Relaxed structures from a DFT study of B at the coincidence interface of Mo(110) with bcc Ta(110)

They can include metastable forms and reference structures, such as a clean host or a free molecule. Learned potentials proposed many of the starting structures, and made any amorphous part.

A periodic cell (BMo54Ta32), relaxed in r2SCAN with the first 17 atoms held:
87
Lattice="8.1857 0 0 -2.7286 7.7175 0 -0.6268 1.2572 22.9193" pbc="T T T"
Ta 3.364 1.287 19.558
Ta 6.138 2.074 19.581
Ta 0.764 3.126 19.567
Ta 3.575 4.18 19.581
Ta -1.836 4.964 19.558
Ta 0.819 6.128 19.581
Ta 3.491 6.987 19.611
Ta -2.021 7.843 19.581
Mo 5.173 5.881 21.932
Mo 1.683 8.348 21.932
Mo 3.439 3.192 22.01
Mo 6.141 3.328 22.01
Mo -0.281 5.822 22.01
Mo 2.494 5.797 21.977
Mo -1.053 8.415 22.01
Mo 4.36 8.436 21.977
Mo 0.693 3.268 22.154
Mo 3.216 0.737 1.307
Mo 0.447 0.762 1.325
Mo 5.922 0.764 1.319
Mo 2.266 3.333 1.317
Mo 4.983 3.344 1.326
Mo -0.502 3.367 1.308
Mo -1.375 5.92 1.326
Mo 1.37 5.895 1.322
Mo 4.091 5.907 1.291
Mo 1.382 2.079 3.531
Mo 4.11 2.082 3.535
Mo 6.837 2.079 3.542
Mo 0.475 4.654 3.538
Mo 3.2 4.653 3.546
Mo 5.923 4.657 3.543
Mo -0.438 7.222 3.536
Mo 2.296 7.221 3.536
Mo 5.019 7.226 3.549
Mo 0.495 0.828 5.781
Mo 3.227 0.83 5.784
Mo 5.954 0.83 5.78
Mo -0.411 3.401 5.777
Mo 2.317 3.403 5.78
Mo 5.044 3.401 5.778
Mo -1.319 5.977 5.778
Mo 1.407 5.974 5.779
Mo 4.133 5.977 5.776
Mo 1.419 2.15 8.03
Mo 4.15 2.136 7.999
Mo 6.878 2.139 8.01
Mo 0.525 4.723 8.007
Mo 3.243 4.708 8.011
Mo 5.977 4.721 7.995
Mo -0.384 7.299 7.992
Mo 2.346 7.282 8.029
Mo 5.07 7.3 8.009
Mo 0.547 0.889 10.232
Mo 3.275 0.898 10.221
Mo 5.994 0.907 10.244
Mo -0.377 3.478 10.236
Mo 2.377 3.464 10.242
Mo 5.098 3.475 10.218
Mo -1.276 6.036 10.206
Mo 1.446 6.039 10.233
Mo 4.196 6.031 10.235
B 6.01 4.768 12.038
Ta 7.007 2.368 12.53
Ta 0.431 4.717 12.5
Ta 3.415 4.905 12.529
Ta 5.097 7.207 12.495
Ta 1.579 2.165 12.578
Ta 4.326 2.382 12.586
Ta -0.417 7.251 12.572
Ta 2.307 7.438 12.574
Ta 6.092 4.88 14.455
Ta 3.362 1.041 14.962
Ta 6.044 1.882 15.027
Ta 0.494 3.108 15.028
Ta 3.302 3.856 15.032
Ta 0.786 5.96 14.976
Ta 3.568 6.721 15.019
Ta -2.046 7.936 14.978
Ta -0.691 4.051 17.232
Ta 4.888 5.902 17.232
Ta 7.525 1.112 17.284
Ta 2.039 2.117 17.303
Ta 4.803 3.038 17.291
Ta 2.088 5.014 17.289
Ta -0.63 6.946 17.283
Ta 2.081 7.88 17.285

A periodic cell (BMo55Ta32), relaxed in r2SCAN with the first 17 atoms held:
88
Lattice="8.1857 0 0 -2.7286 7.7175 0 -0.6268 1.2572 22.9193" pbc="T T T"
Ta 3.364 1.287 19.558
Ta 6.138 2.074 19.581
Ta 0.764 3.126 19.567
Ta 3.575 4.18 19.581
Ta -1.836 4.964 19.558
Ta 0.819 6.128 19.581
Ta 3.491 6.987 19.611
Ta -2.021 7.843 19.581
Mo 5.173 5.881 21.932
Mo 1.683 8.348 21.932
Mo 3.439 3.192 22.01
Mo 6.141 3.328 22.01
Mo -0.281 5.822 22.01
Mo 2.494 5.797 21.977
Mo -1.053 8.415 22.01
Mo 4.36 8.436 21.977
Mo 0.693 3.268 22.154
Mo 0.412 0.748 1.302
Mo 3.179 0.722 1.289
Mo 5.886 0.749 1.298
Mo 2.232 3.321 1.298
Mo 4.95 3.331 1.305
Mo -0.537 3.351 1.288
Mo -1.415 5.903 1.302
Mo 1.333 5.882 1.299
Mo 4.053 5.895 1.278
Mo 1.318 2.058 3.5
Mo 4.047 2.062 3.501
Mo 6.773 2.058 3.504
Mo 0.409 4.635 3.501
Mo 3.136 4.633 3.506
Mo 5.858 4.636 3.505
Mo -0.502 7.202 3.5
Mo 2.233 7.199 3.504
Mo 4.955 7.204 3.509
Mo 0.4 0.796 5.725
Mo 3.137 0.795 5.72
Mo 5.857 0.794 5.728
Mo -0.506 3.373 5.721
Mo 2.223 3.376 5.725
Mo 4.945 3.374 5.731
Mo -1.419 5.949 5.731
Mo 1.316 5.948 5.726
Mo 4.041 5.944 5.734
Mo 1.328 2.092 7.92
Mo 4.025 2.106 7.932
Mo 6.746 2.096 7.921
Mo 0.405 4.706 7.918
Mo -0.51 7.262 7.93
Mo 3.128 4.685 7.964
Mo 5.854 4.687 7.955
Mo 2.212 7.257 7.955
Mo 4.941 7.251 7.963
Mo -0.382 3.335 10.005
Mo 0.407 0.836 10.152
Mo 3.121 0.862 10.17
Mo 5.83 0.873 10.151
Mo 2.221 3.437 10.162
Mo 4.916 3.453 10.181
Mo -1.454 6.001 10.183
Mo 1.272 6.012 10.163
Mo 3.978 6.036 10.209
B 6.531 4.216 11.39
Ta 6.816 2.278 12.418
Ta 4.871 7.435 12.445
Ta 1.381 2.146 12.495
Ta 4.08 2.284 12.489
Ta 0.2 4.734 12.496
Ta 2.134 7.427 12.547
Ta 2.874 4.833 12.57
Ta -0.553 7.305 12.551
Mo 5.377 4.989 12.89
Ta 3.368 1.077 14.957
Ta 6.098 1.931 15.031
Ta 0.709 3.117 15.016
Ta 0.923 5.989 14.992
Ta 3.594 6.752 14.992
Ta -2.035 7.907 14.993
Ta 3.584 3.896 15.087
Ta -1.715 4.937 15.141
Ta 7.574 1.112 17.283
Ta 2.09 2.12 17.293
Ta 4.872 3.058 17.309
Ta -0.553 4.013 17.318
Ta 2.167 5.024 17.314
Ta 4.896 5.952 17.317
Ta -0.59 6.952 17.295
Ta 2.123 7.891 17.275

A periodic cell (BMo55Ta32), relaxed in r2SCAN with the first 17 atoms held:
88
Lattice="8.1857 0 0 -2.7286 7.7175 0 -0.6268 1.2572 22.9193" pbc="T T T"
Ta 3.364 1.287 19.558
Ta 6.138 2.074 19.581
Ta 0.764 3.126 19.567
Ta 3.575 4.18 19.581
Ta -1.836 4.964 19.558
Ta 0.819 6.128 19.581
Ta 3.491 6.987 19.611
Ta -2.021 7.843 19.581
Mo 5.173 5.881 21.932
Mo 1.683 8.348 21.932
Mo 3.439 3.192 22.01
Mo 6.141 3.328 22.01
Mo -0.281 5.822 22.01
Mo 2.494 5.797 21.977
Mo -1.053 8.415 22.01
Mo 4.36 8.436 21.977
Mo 0.693 3.268 22.154
Mo 0.413 0.716 1.301
Mo 3.179 0.687 1.286
Mo 5.884 0.715 1.298
Mo -0.538 3.317 1.291
Mo 2.232 3.287 1.299
Mo 4.949 3.294 1.307
Mo 1.33 5.849 1.3
Mo -1.418 5.87 1.3
Mo 4.053 5.861 1.278
Mo 1.319 1.999 3.5
Mo 4.049 2.001 3.501
Mo 6.777 1.997 3.503
Mo 0.41 4.575 3.502
Mo 3.137 4.574 3.51
Mo 5.862 4.575 3.505
Mo -0.503 7.145 3.5
Mo 2.233 7.143 3.504
Mo 4.956 7.147 3.507
Mo 0.403 0.714 5.736
Mo 3.131 0.708 5.731
Mo 5.865 0.708 5.731
Mo -0.5 3.283 5.731
Mo 2.223 3.284 5.725
Mo 4.951 3.285 5.722
Mo -1.41 5.862 5.728
Mo 1.312 5.861 5.721
Mo 4.046 5.861 5.724
Mo 4.032 1.971 7.917
Mo 0.406 4.575 7.937
Mo 3.104 4.587 7.924
Mo 5.882 4.587 7.921
Mo -0.5 7.144 7.947
Mo 2.221 7.137 7.937
Mo 1.306 1.992 7.963
Mo 6.77 1.995 7.959
Mo 4.955 7.149 7.961
Mo 4.81 3.381 9.989
Mo 4.03 5.872 10.148
Mo 0.453 0.665 10.208
Mo 3.149 0.698 10.164
Mo 5.903 0.695 10.203
Mo -0.48 3.246 10.191
Mo 2.203 3.272 10.159
Mo -1.408 5.831 10.159
Mo 1.296 5.852 10.174
B 6.068 2.519 11.376
Mo 5.842 4.415 12.398
Ta 3.069 4.606 12.429
Ta 4.207 2.036 12.463
Ta 0.314 4.508 12.508
Ta 5.036 6.87 12.508
Ta 2.227 7.158 12.517
Ta 1.558 1.982 12.556
Ta -0.465 7.088 12.582
Ta 7.193 1.671 12.937
Ta -1.82 5.169 14.942
Ta 3.419 1.082 15.004
Ta 3.617 4 15.002
Ta 0.925 5.98 14.969
Ta 3.577 6.975 15.025
Ta -2.007 8.019 15.01
Ta 0.763 3.148 15.062
Ta 6.048 2.231 15.178
Ta 7.572 1.189 17.327
Ta 2.107 2.156 17.307
Ta 4.844 3.134 17.303
Ta -0.563 4.094 17.288
Ta 2.178 5.051 17.289
Ta 4.896 6.026 17.276
Ta -0.583 6.978 17.277
Ta 2.126 7.928 17.295

A periodic cell (BMo55Ta32), relaxed in r2SCAN with the first 17 atoms held:
88
Lattice="8.1857 0 0 -2.7286 7.7175 0 -0.6268 1.2572 22.9193" pbc="T T T"
Ta 3.364 1.287 19.558
Ta 6.138 2.074 19.581
Ta 0.764 3.126 19.567
Ta 3.575 4.18 19.581
Ta -1.836 4.964 19.558
Ta 0.819 6.128 19.581
Ta 3.491 6.987 19.611
Ta -2.021 7.843 19.581
Mo 5.173 5.881 21.932
Mo 1.683 8.348 21.932
Mo 3.439 3.192 22.01
Mo 6.141 3.328 22.01
Mo -0.281 5.822 22.01
Mo 2.494 5.797 21.977
Mo -1.053 8.415 22.01
Mo 4.36 8.436 21.977
Mo 0.693 3.268 22.154
Mo 0.417 0.714 1.3
Mo 3.183 0.687 1.287
Mo 5.889 0.712 1.298
Mo -0.532 3.318 1.292
Mo 2.239 3.286 1.298
Mo 4.955 3.293 1.308
Mo 1.336 5.849 1.301
Mo -1.411 5.869 1.3
Mo 4.057 5.859 1.278
Mo 1.33 1.998 3.5
Mo 4.056 2.001 3.502
Mo 6.787 1.995 3.506
Mo 0.422 4.574 3.501
Mo 3.145 4.572 3.508
Mo 5.868 4.575 3.505
Mo -0.491 7.14 3.501
Mo 2.241 7.14 3.502
Mo 4.966 7.144 3.509
Mo 0.423 0.704 5.722
Mo 3.147 0.703 5.73
Mo 5.873 0.705 5.725
Mo -0.491 3.284 5.725
Mo 2.233 3.283 5.732
Mo 4.968 3.28 5.723
Mo -1.395 5.858 5.729
Mo 1.332 5.852 5.735
Mo 4.053 5.857 5.73
Mo 1.326 1.99 7.937
Mo 4.035 1.975 7.917
Mo 6.812 1.973 7.921
Mo 5.884 4.592 7.921
Mo -0.491 7.142 7.948
Mo 4.972 7.143 7.938
Mo 0.423 4.571 7.963
Mo 3.146 4.563 7.961
Mo 2.236 7.129 7.961
Mo 5.107 3.177 9.989
Mo -0.471 3.272 10.147
Mo 0.42 0.688 10.172
Mo 3.128 0.716 10.165
Mo 5.87 0.683 10.159
Mo 2.209 3.309 10.205
Mo -1.426 5.847 10.161
Mo 1.267 5.88 10.21
Mo 4.009 5.861 10.191
B 3.874 4.076 11.375
Ta 6.838 1.935 12.426
Mo 5.737 4.493 12.397
Ta 1.338 1.993 12.52
Ta 4.034 2.161 12.469
Ta 0.129 4.541 12.526
Ta 4.942 7.03 12.5
Ta -0.551 7.149 12.584
Ta 2.141 7.361 12.552
Ta 2.695 4.849 12.934
Ta -1.885 5.218 14.947
Ta 3.393 1.104 15.004
Ta 6.088 2.238 14.999
Ta 0.749 3.197 15.045
Ta 0.86 6.015 15.015
Ta 3.523 6.995 15.045
Ta -2.059 8.068 14.97
Ta 3.634 3.976 15.179
Ta 7.546 1.212 17.283
Ta 2.09 2.168 17.309
Ta 4.884 3.114 17.301
Ta -0.574 4.103 17.276
Ta 2.15 5.072 17.335
Ta 4.886 6.039 17.286
Ta -0.598 6.996 17.278
Ta 2.109 7.945 17.296

A periodic cell (BMo55Ta32), relaxed in r2SCAN with the first 17 atoms held:
88
Lattice="8.1857 0 0 -2.7286 7.7175 0 -0.6268 1.2572 22.9193" pbc="T T T"
Ta 3.364 1.287 19.558
Ta 6.138 2.074 19.581
Ta 0.764 3.126 19.567
Ta 3.575 4.18 19.581
Ta -1.836 4.964 19.558
Ta 0.819 6.128 19.581
Ta 3.491 6.987 19.611
Ta -2.021 7.843 19.581
Mo 5.173 5.881 21.932
Mo 1.683 8.348 21.932
Mo 3.439 3.192 22.01
Mo 6.141 3.328 22.01
Mo -0.281 5.822 22.01
Mo 2.494 5.797 21.977
Mo -1.053 8.415 22.01
Mo 4.36 8.436 21.977
Mo 0.693 3.268 22.154
Mo 0.418 0.706 1.299
Mo 3.184 0.678 1.286
Mo 5.89 0.701 1.296
Mo -0.53 3.307 1.291
Mo 2.238 3.278 1.3
Mo 4.955 3.285 1.306
Mo 1.335 5.838 1.298
Mo -1.411 5.862 1.301
Mo 4.058 5.851 1.275
Mo 1.33 1.981 3.499
Mo 4.061 1.982 3.5
Mo 6.787 1.981 3.502
Mo 0.42 4.558 3.501
Mo 3.147 4.556 3.506
Mo 5.871 4.557 3.503
Mo -0.492 7.123 3.494
Mo 2.244 7.124 3.501
Mo 4.97 7.125 3.509
Mo 0.418 0.679 5.724
Mo 3.152 0.679 5.723
Mo 5.886 0.679 5.721
Mo -0.495 3.261 5.727
Mo 2.241 3.258 5.72
Mo 4.972 3.259 5.72
Mo -1.396 5.83 5.739
Mo 1.327 5.833 5.726
Mo 4.063 5.835 5.725
Mo 1.308 1.943 7.907
Mo 4.083 1.937 7.902
Mo 6.781 1.96 7.94
Mo 3.163 4.561 7.907
Mo -0.485 7.101 7.949
Mo 2.24 7.112 7.938
Mo 0.422 4.534 7.955
Mo 5.886 4.542 7.965
Mo 4.97 7.108 7.963
Mo 2.401 3.137 9.956
Mo 3.145 0.649 10.155
Mo 0.427 0.663 10.16
Mo 5.862 0.677 10.167
Mo -0.498 3.258 10.189
Mo 4.986 3.266 10.173
Mo -1.435 5.832 10.213
Mo 1.265 5.815 10.203
Mo 4.017 5.834 10.156
B 1.176 3.957 11.353
Ta 4.07 2.078 12.437
Ta 6.827 1.918 12.452
Ta 1.349 2.023 12.496
Mo 5.592 4.482 12.495
Ta 2.928 4.668 12.504
Ta 4.934 7.034 12.485
Ta 2.152 7.235 12.532
Ta -0.552 7.193 12.6
Ta -0.08 4.604 12.886
Ta 3.404 1.135 14.974
Ta 6.093 2.306 15.012
Ta -1.923 5.261 15.019
Ta 0.923 6.049 15.048
Ta 3.543 7.012 15.017
Ta -2.064 8.088 14.982
Ta 0.769 3.165 15.105
Ta 3.577 4.012 15.063
Ta 7.545 1.224 17.292
Ta 2.102 2.176 17.308
Ta 4.865 3.141 17.272
Ta -0.574 4.119 17.307
Ta 2.167 5.072 17.325
Ta 4.871 6.052 17.292
Ta -0.598 7.009 17.296
Ta 2.11 7.956 17.28

A periodic cell (BMo55Ta32), relaxed in r2SCAN with the first 17 atoms held:
88
Lattice="8.1857 0 0 -2.7286 7.7175 0 -0.6268 1.2572 22.9193" pbc="T T T"
Ta 3.364 1.287 19.558
Ta 6.138 2.074 19.581
Ta 0.764 3.126 19.567
Ta 3.575 4.18 19.581
Ta -1.836 4.964 19.558
Ta 0.819 6.128 19.581
Ta 3.491 6.987 19.611
Ta -2.021 7.843 19.581
Mo 5.173 5.881 21.932
Mo 1.683 8.348 21.932
Mo 3.439 3.192 22.01
Mo 6.141 3.328 22.01
Mo -0.281 5.822 22.01
Mo 2.494 5.797 21.977
Mo -1.053 8.415 22.01
Mo 4.36 8.436 21.977
Mo 0.693 3.268 22.154
Mo 0.403 0.712 1.298
Mo 3.169 0.683 1.288
Mo 5.875 0.709 1.298
Mo -0.548 3.314 1.288
Mo 2.222 3.283 1.298
Mo 4.94 3.291 1.306
Mo 1.321 5.845 1.298
Mo -1.426 5.867 1.301
Mo 4.043 5.857 1.277
Mo 1.301 1.994 3.497
Mo 4.029 1.996 3.501
Mo 6.761 1.99 3.5
Mo 0.391 4.571 3.503
Mo 3.121 4.567 3.507
Mo 5.843 4.569 3.502
Mo -0.52 7.135 3.494
Mo 2.215 7.134 3.503
Mo 4.941 7.137 3.508
Mo 0.384 0.698 5.728
Mo 3.105 0.7 5.723
Mo 5.835 0.702 5.719
Mo -0.529 3.28 5.725
Mo 2.192 3.281 5.722
Mo 4.928 3.279 5.719
Mo -1.439 5.849 5.74
Mo 1.286 5.843 5.724
Mo 4.023 5.845 5.727
Mo 1.285 1.983 7.937
Mo 3.978 1.998 7.903
Mo 6.759 2.006 7.907
Mo 3.099 4.546 7.942
Mo 2.179 7.1 7.907
Mo 0.372 4.557 7.963
Mo 5.831 4.567 7.964
Mo -0.544 7.13 7.95
Mo 4.917 7.13 7.957
Mo 5.668 0.81 9.954
Mo 0.387 0.635 10.204
Mo 3.074 0.684 10.155
Mo -0.514 3.235 10.155
Mo 2.194 3.253 10.168
Mo 4.929 3.29 10.174
Mo -1.424 5.809 10.213
Mo 1.265 5.841 10.162
Mo 4.021 5.833 10.19
B 4.12 7.648 11.349
Ta 4.112 2.03 12.435
Ta 6.939 1.811 12.508
Ta 1.429 1.937 12.536
Mo 5.871 4.261 12.493
Ta 0.31 4.491 12.498
Ta 3.041 4.576 12.461
Ta 2.241 7.164 12.489
Ta -0.432 7.093 12.602
Ta 5.156 6.671 12.874
Ta 3.44 1.099 14.974
Ta 0.783 3.168 15.031
Ta 3.688 4.032 15.017
Ta -1.768 5.146 15.013
Ta 0.942 5.977 14.982
Ta -2.008 8.079 15.047
Ta 6.104 2.192 15.061
Ta 3.527 6.995 15.092
Ta 7.563 1.205 17.32
Ta 2.116 2.162 17.292
Ta 4.878 3.132 17.271
Ta -0.546 4.086 17.293
Ta 2.19 5.054 17.3
Ta 4.911 6.03 17.31
Ta -0.569 6.984 17.296
Ta 2.124 7.943 17.296

A periodic cell (BMo54Ta32), relaxed in r2SCAN with the first 17 atoms held:
87
Lattice="8.1857 0 0 -2.7286 7.7175 0 -0.6268 1.2572 22.9193" pbc="T T T"
Ta 3.364 1.287 19.558
Ta 6.138 2.074 19.581
Ta 0.764 3.126 19.567
Ta 3.575 4.18 19.581
Ta -1.836 4.964 19.558
Ta 0.819 6.128 19.581
Ta 3.491 6.987 19.611
Ta -2.021 7.843 19.581
Mo 5.173 5.881 21.932
Mo 1.683 8.348 21.932
Mo 3.439 3.192 22.01
Mo 6.141 3.328 22.01
Mo -0.281 5.822 22.01
Mo 2.494 5.797 21.977
Mo -1.053 8.415 22.01
Mo 4.36 8.436 21.977
Mo 0.693 3.268 22.154
Mo 0.42 0.719 1.319
Mo 3.186 0.688 1.303
Mo 5.893 0.716 1.319
Mo -0.531 3.321 1.309
Mo 2.237 3.286 1.318
Mo 4.954 3.298 1.328
Mo 1.338 5.849 1.322
Mo -1.412 5.874 1.323
Mo 4.059 5.862 1.291
Mo 1.332 2.002 3.535
Mo 4.059 2.006 3.53
Mo 6.789 2 3.534
Mo 0.421 4.576 3.532
Mo 3.148 4.574 3.545
Mo 5.877 4.573 3.549
Mo -0.491 7.146 3.527
Mo 2.24 7.149 3.543
Mo 4.969 7.15 3.547
Mo 0.426 0.729 5.78
Mo 3.135 0.725 5.79
Mo 5.881 0.714 5.756
Mo -0.463 3.271 5.797
Mo 2.229 3.278 5.777
Mo 4.961 3.285 5.76
Mo -1.398 5.87 5.763
Mo 1.333 5.856 5.757
Mo 4.059 5.861 5.762
Mo 4.041 1.997 7.962
Mo 6.784 2.005 7.97
Mo 0.415 4.579 7.968
Mo 3.136 4.551 7.973
Mo 5.878 4.578 7.981
Mo -0.494 7.165 7.955
Mo 2.23 7.152 7.974
Mo 4.982 7.163 7.968
B 1.069 2.186 8.137
Mo 0.443 0.715 10.132
Mo 3.118 0.735 10.132
Mo -0.443 3.252 10.126
Mo 2.22 3.271 10.136
Mo 5.881 0.706 10.173
Mo 4.967 3.288 10.178
Mo -1.404 5.863 10.164
Mo 1.304 5.866 10.171
Mo 4.043 5.865 10.174
Ta 6.906 1.92 12.449
Ta 4.119 2.093 12.437
Mo 5.817 4.455 12.398
Ta 1.421 1.992 12.507
Ta 0.294 4.551 12.473
Ta 3.053 4.661 12.474
Ta 4.992 7.004 12.485
Ta -0.506 7.13 12.544
Ta 2.192 7.227 12.5
Ta -1.854 5.193 14.913
Ta 3.4 1.093 14.954
Ta 6.064 2.191 15.011
Ta 0.71 3.167 15.009
Ta 3.588 3.978 15.028
Ta 0.906 5.984 14.952
Ta 3.546 6.949 15.008
Ta -2.059 8.053 14.951
Ta 7.547 1.197 17.276
Ta 2.092 2.16 17.283
Ta 4.86 3.117 17.256
Ta -0.578 4.095 17.257
Ta 2.163 5.058 17.286
Ta 4.89 6.023 17.259
Ta -0.598 6.982 17.265
Ta 2.11 7.932 17.27

A slab (BMo54Ta32), relaxed in r2SCAN with the first 17 atoms held:
87
Lattice="8.1857 0 0 -2.7286 7.7175 0 0 0 35.09" pbc="T T F"
Ta 0.708 0.125 13.314
Ta 3.364 1.287 13.292
Ta 6.138 2.074 13.314
Ta 0.764 3.126 13.301
Ta 3.575 4.18 13.314
Ta 6.35 4.964 13.292
Ta 0.819 6.128 13.314
Ta 3.491 6.987 13.344
Mo 4.412 0.63 15.666
Mo 1.676 0.697 15.743
Mo 7.089 0.718 15.71
Mo 3.439 3.192 15.743
Mo 6.141 3.328 15.743
Mo -0.281 5.822 15.743
Mo 2.494 5.797 15.71
Mo 5.173 5.881 15.666
Mo 0.693 3.268 15.888
Ta 4.87 0.215 6.508
Ta 7.596 1.196 6.508
Ta 2.141 2.146 6.511
Ta 4.862 3.118 6.508
Ta -0.602 4.088 6.508
Ta 2.13 5.037 6.511
Ta 4.853 6.017 6.506
Ta -0.597 6.976 6.507
Ta 0.762 0.216 8.708
Ta 3.49 1.193 8.711
Ta 6.222 2.143 8.707
Ta 0.769 3.117 8.716
Ta 3.501 4.091 8.711
Ta 6.233 5.042 8.707
Ta 0.777 6.018 8.709
Ta 3.498 6.976 8.706
Ta 4.85 0.234 11.01
Ta 7.581 1.182 11.013
Ta 2.122 2.16 11.03
Ta 4.867 3.119 11.015
Ta -0.585 4.075 11.019
Ta 2.135 5.059 11.021
Ta 4.873 6.005 11.006
Ta -0.598 6.973 11.014
Mo 3.429 7.12 17.941
Mo 2.557 1.948 17.955
Mo -0.211 1.977 17.964
Mo 5.263 1.973 17.96
Mo 1.608 4.549 17.961
Mo -1.163 4.577 17.954
Mo 4.326 4.555 17.966
Mo -2.04 7.131 17.961
Mo 0.708 7.107 17.965
Mo 1.608 0.688 20.172
Mo 4.346 0.683 20.177
Mo 7.068 0.688 20.186
Mo 0.694 3.265 20.172
Mo 3.428 3.264 20.172
Mo 6.152 3.263 20.178
Mo -0.213 5.839 20.176
Mo 2.521 5.834 20.186
Mo 5.241 5.838 20.188
Mo -0.223 1.978 22.406
Mo 2.517 1.976 22.385
Mo 5.255 1.973 22.405
Mo -1.124 4.551 22.423
Mo 1.601 4.558 22.405
Mo 4.343 4.556 22.417
Mo -2.035 7.112 22.417
Mo 0.705 7.115 22.404
Mo 3.43 7.119 22.423
Mo 1.629 0.719 24.579
Mo 3.405 3.231 24.579
Mo 4.359 0.674 24.654
Mo 7.092 0.687 24.666
Mo 0.676 3.278 24.655
Mo 6.129 3.268 24.663
Mo 2.529 5.811 24.663
Mo 5.244 5.836 24.681
Mo -0.226 5.858 24.663
Mo 5.294 1.878 26.805
Mo 2.521 1.973 26.783
Mo -0.26 2.077 26.801
Mo 4.11 4.227 26.807
Mo -1.176 4.589 26.807
Mo 1.502 4.559 26.798
Mo 0.801 7.108 26.802
Mo 3.475 7.085 26.807
Mo -1.805 7.443 26.808
B 5.243 5.837 27.42

A slab (BMo54Ta32), relaxed in r2SCAN with the first 17 atoms held:
87
Lattice="8.1857 0 0 -2.7286 7.7175 0 0 0 35.09" pbc="T T F"
Ta 0.708 0.125 13.314
Ta 3.364 1.287 13.292
Ta 6.138 2.074 13.314
Ta 0.764 3.126 13.301
Ta 3.575 4.18 13.314
Ta 6.35 4.964 13.292
Ta 0.819 6.128 13.314
Ta 3.491 6.987 13.344
Mo 4.412 0.63 15.666
Mo 1.676 0.697 15.743
Mo 7.089 0.718 15.71
Mo 3.439 3.192 15.743
Mo 6.141 3.328 15.743
Mo -0.281 5.822 15.743
Mo 2.494 5.797 15.71
Mo 5.173 5.881 15.666
Mo 0.693 3.268 15.888
B 6.229 5.047 5.848
Ta 4.828 0.247 6.471
Ta 7.593 1.188 6.494
Ta 2.176 2.127 6.471
Ta 4.935 3.218 6.464
Ta -0.296 3.868 6.485
Ta 2.13 5.049 6.498
Ta 4.564 6.223 6.484
Ta -0.665 6.874 6.465
Ta 6.237 5.039 8.617
Ta 0.753 0.2 8.7
Ta 3.489 1.195 8.68
Ta 6.232 2.16 8.701
Ta 3.513 4.106 8.702
Ta 0.764 6.004 8.704
Ta 0.836 3.071 8.801
Ta 3.429 7.025 8.786
Ta 4.83 0.249 11.015
Ta 7.581 1.182 11.011
Ta 2.138 2.15 11.032
Ta 4.882 3.141 11.005
Ta -0.594 4.082 11.016
Ta 2.134 5.059 11.021
Ta 4.883 5.998 11.002
Ta -0.614 6.952 11.003
Mo 2.558 1.95 17.95
Mo 3.43 7.121 17.941
Mo -0.209 1.977 17.965
Mo 5.263 1.975 17.961
Mo 1.61 4.549 17.961
Mo -1.161 4.578 17.955
Mo 4.326 4.555 17.968
Mo -2.038 7.134 17.963
Mo 0.709 7.11 17.964
Mo 1.61 0.69 20.173
Mo 4.343 0.689 20.177
Mo 7.068 0.693 20.183
Mo 0.701 3.264 20.172
Mo 3.431 3.266 20.173
Mo 6.157 3.262 20.176
Mo -0.207 5.839 20.174
Mo 2.52 5.837 20.183
Mo 5.242 5.84 20.179
Mo -0.21 1.976 22.412
Mo 2.521 1.977 22.41
Mo 5.247 1.979 22.41
Mo -1.119 4.552 22.41
Mo 1.612 4.553 22.412
Mo 4.341 4.551 22.411
Mo -2.027 7.122 22.411
Mo 0.7 7.125 22.41
Mo 3.429 7.124 22.41
Mo 1.612 0.693 24.651
Mo 4.341 0.692 24.653
Mo 7.069 0.694 24.653
Mo 0.701 3.265 24.653
Mo 3.43 3.264 24.651
Mo 6.158 3.266 24.651
Mo -0.209 5.838 24.652
Mo 2.519 5.836 24.652
Mo 5.248 5.838 24.653
Mo -0.208 1.979 26.769
Mo 2.524 1.977 26.773
Mo 5.249 1.979 26.773
Mo -1.121 4.553 26.773
Mo 1.611 4.551 26.769
Mo 4.34 4.551 26.773
Mo -2.027 7.124 26.773
Mo 0.701 7.123 26.773
Mo 3.43 7.124 26.774
